Relaxed structures: Fm-3m NaH(100) on I4/mmm BaO2(001)

5 cells of NaH(100) on 4 of BaO2(001), with [031] along [100]; the film is strained by +0.7% and +0.7% in the plane and −0.1% along its normal. The learned potential PET-MAD placed the film on the substrate, for up to three pairs of terminations. DFT then relaxed up to 6 Å on each side of the interface, with the rest of the substrate held and the rest of the film rigid, and the same atoms of each slab alone.

The interface (24 Ba, 40 H, 40 Na and 48 O atoms), relaxed in r2SCAN+rVV10:
152
Lattice="7.5807 0 0 0 7.5807 0 0 0 51.2" pbc="T T F"
O 3.787 3.781 6.828
O 7.577 3.781 6.828
O 3.787 7.572 6.828
O 7.577 7.572 6.828
Ba 1.89 1.881 7.587
Ba 5.68 1.881 7.587
Ba 1.89 5.672 7.587
Ba 5.68 5.672 7.587
O 3.784 3.783 8.322
O 7.574 3.783 8.322
O 3.784 7.573 8.322
O 7.574 7.573 8.322
O 1.892 1.896 10.225
O 5.683 1.896 10.225
O 1.892 5.687 10.225
O 5.683 5.687 10.225
Ba 3.787 3.784 10.966
Ba 7.577 3.784 10.966
Ba 3.787 7.574 10.966
Ba 7.577 7.574 10.966
O 1.895 1.895 11.704
O 5.686 1.895 11.704
O 1.895 5.686 11.704
O 5.686 5.686 11.704
O 0 0 13.62
O 3.79 0 13.62
O 0 3.79 13.62
O 3.79 3.79 13.62
Ba 1.895 1.895 14.365
Ba 5.686 1.895 14.365
Ba 1.895 5.686 14.365
Ba 5.686 5.686 14.365
O 0 0 15.11
O 3.79 0 15.11
O 0 3.79 15.11
O 3.79 3.79 15.11
O 1.895 1.895 17.026
O 5.686 1.895 17.026
O 1.895 5.686 17.026
O 5.686 5.686 17.026
Ba 0 0 17.771
Ba 3.79 0 17.771
Ba 0 3.79 17.771
Ba 3.79 3.79 17.771
O 1.895 1.895 18.517
O 5.686 1.895 18.517
O 1.895 5.686 18.517
O 5.686 5.686 18.517
O 0 0 20.433
O 3.79 0 20.433
O 0 3.79 20.433
O 3.79 3.79 20.433
Ba 1.9 1.897 21.175
Ba 5.684 1.898 21.176
Ba 1.899 5.68 21.178
Ba 5.682 5.681 21.176
O 0.001 0.001 21.911
O 3.791 0.001 21.913
O 0.001 3.791 21.913
O 3.792 3.79 21.913
O 1.956 1.861 23.836
O 5.723 1.957 23.835
O 1.862 5.627 23.836
O 5.628 5.723 23.835
Ba 0.004 0.002 24.521
Ba 3.795 -0.001 24.566
Ba -0.001 3.792 24.567
Ba 3.789 3.789 24.582
O 1.879 1.897 25.325
O 5.686 1.878 25.324
O 1.899 5.706 25.326
O 5.705 5.685 25.325
H 3.776 3.768 27.518
Na 2.847 1.552 27.687
Na 5.99 2.837 27.683
Na 1.567 4.686 27.697
Na 4.696 5.976 27.688
H 5.25 0.621 27.788
H 0.633 2.271 27.797
H 6.916 5.237 27.794
H 2.286 6.903 27.803
Na 7.562 7.544 27.994
Na 5.245 0.711 30.144
H 2.997 1.524 30.126
Na 0.727 2.284 30.145
H 6.012 2.981 30.125
Na 3.778 3.759 30.136
H 1.539 4.536 30.126
Na 6.823 5.228 30.146
H 4.553 5.997 30.125
Na 2.304 6.808 30.147
H 7.562 7.548 30.207
H 5.291 0.726 32.521
Na 3.017 1.484 32.521
H 0.743 2.242 32.521
Na 6.049 3 32.521
H 3.775 3.758 32.521
Na 1.501 4.516 32.521
H 6.807 5.274 32.521
Na 4.533 6.032 32.521
H 2.259 6.79 32.521
Na 7.565 7.549 32.521
Na 5.291 0.726 34.898
H 3.017 1.484 34.898
Na 0.743 2.242 34.898
H 6.049 3 34.898
Na 3.775 3.758 34.898
H 1.501 4.516 34.898
Na 6.807 5.274 34.898
H 4.533 6.032 34.898
Na 2.259 6.79 34.898
H 7.565 7.549 34.898
H 5.291 0.726 37.276
Na 3.017 1.484 37.276
H 0.743 2.242 37.276
Na 6.049 3 37.276
H 3.775 3.758 37.276
Na 1.501 4.516 37.276
H 6.807 5.274 37.276
Na 4.533 6.032 37.276
H 2.259 6.79 37.276
Na 7.565 7.549 37.276
Na 5.291 0.726 39.653
H 3.017 1.484 39.653
Na 0.743 2.242 39.653
H 6.049 3 39.653
Na 3.775 3.758 39.653
H 1.501 4.516 39.653
Na 6.807 5.274 39.653
H 4.533 6.032 39.653
Na 2.259 6.79 39.653
H 7.565 7.549 39.653
H 5.292 0.732 42.019
Na 3.026 1.492 42.023
H 0.743 2.248 42.019
Na 6.059 3.008 42.023
H 3.776 3.764 42.019
Na 1.51 4.524 42.023
H 6.808 5.28 42.019
Na 4.543 6.04 42.023
H 2.259 6.796 42.019
Na 7.575 7.556 42.023
Na 5.292 0.728 44.387
H 3.011 1.486 44.41
Na 0.743 2.244 44.387
H 6.044 3.002 44.41
Na 3.776 3.76 44.387
H 1.495 4.519 44.41
Na 6.808 5.276 44.387
H 4.527 6.035 44.41
Na 2.259 6.792 44.387
H 7.56 7.551 44.41

The strained slab of Fm-3m NaH(100) alone (40 H and 40 Na atoms), relaxed in r2SCAN+rVV10:
80
Lattice="7.5807 0 0 0 7.5807 0 0 0 30.24" pbc="T T F"
H 5.291 0.719 6.802
Na 3.021 1.485 6.821
H 0.74 2.245 6.802
Na 6.058 3.005 6.82
H 3.779 3.761 6.803
Na 1.512 4.516 6.824
H 6.811 5.279 6.812
Na 4.541 6.046 6.826
H 2.258 6.793 6.807
Na 7.567 7.545 6.823
Na 5.294 0.722 9.193
H 3.016 1.487 9.191
Na 0.742 2.237 9.19
H 6.047 3 9.193
Na 3.781 3.756 9.187
H 1.502 4.517 9.192
Na 6.814 5.272 9.195
H 4.532 6.034 9.194
Na 2.263 6.79 9.191
H 7.564 7.551 9.196
H 5.295 0.723 11.549
Na 3.021 1.481 11.549
H 0.747 2.239 11.549
Na 6.053 2.997 11.549
H 3.779 3.755 11.549
Na 1.505 4.513 11.549
H 6.811 5.272 11.549
Na 4.537 6.03 11.549
H 2.263 6.788 11.549
Na 7.569 7.546 11.549
Na 5.295 0.723 13.927
H 3.021 1.481 13.927
Na 0.747 2.239 13.927
H 6.053 2.997 13.927
Na 3.779 3.755 13.927
H 1.505 4.513 13.927
Na 6.811 5.272 13.927
H 4.537 6.03 13.927
Na 2.263 6.788 13.927
H 7.569 7.546 13.927
H 5.295 0.723 16.305
Na 3.021 1.481 16.305
H 0.747 2.239 16.305
Na 6.053 2.997 16.305
H 3.779 3.755 16.305
Na 1.505 4.513 16.305
H 6.811 5.272 16.305
Na 4.537 6.03 16.305
H 2.263 6.788 16.305
Na 7.569 7.546 16.305
Na 5.295 0.723 18.682
H 3.021 1.481 18.682
Na 0.747 2.239 18.682
H 6.053 2.997 18.682
Na 3.779 3.755 18.682
H 1.505 4.513 18.682
Na 6.811 5.272 18.682
H 4.537 6.03 18.682
Na 2.263 6.788 18.682
H 7.569 7.546 18.682
H 5.295 0.729 21.048
H 0.747 2.245 21.048
H 3.779 3.761 21.048
H 6.811 5.277 21.048
H 2.263 6.793 21.048
Na 3.03 1.489 21.052
Na 6.062 3.005 21.052
Na 1.514 4.521 21.052
Na 4.546 6.037 21.052
Na 7.579 7.553 21.052
Na 5.295 0.725 23.416
H 3.015 1.484 23.439
Na 0.747 2.241 23.416
H 6.047 3 23.439
Na 3.779 3.757 23.416
H 1.499 4.516 23.439
Na 6.811 5.273 23.416
H 4.531 6.032 23.439
Na 2.263 6.789 23.416
H 7.564 7.548 23.439
